Relaxed crystal structures

Hf3Zr6N (Cmc21), relaxed in r2SCAN:
{"group": "Cmc2_1", "cell": {"a": 9.722, "b": 16.939, "c": 5.143}, "sites": [["Hf", "4a", 0, 0.1112, 0], ["Hf", "8b", 0.1642, 0.387, 0.4992], ["Zr", "4a", 0, 0.2237, 0.5016], ["Zr", "4a", 0, 0.4431, 0.0044], ["Zr", "8b", 0.1634, 0.2785, 0.0053], ["Zr", "8b", 0.1655, 0.0546, 0.4982], ["N", "4a", 0, 0.3343, 0.2582]]}

Zr2CdN (P63/mmc), no spin, relaxed in r2SCAN:
{"group": "P6_3/mmc", "cell": {"a": 3.31, "c": 14.797}, "sites": [["Zr", "4f", "1/3", "2/3", 0.5817], ["Cd", "2c", "1/3", "2/3", 0.25], ["N", "2a", 0, 0, 0]]}
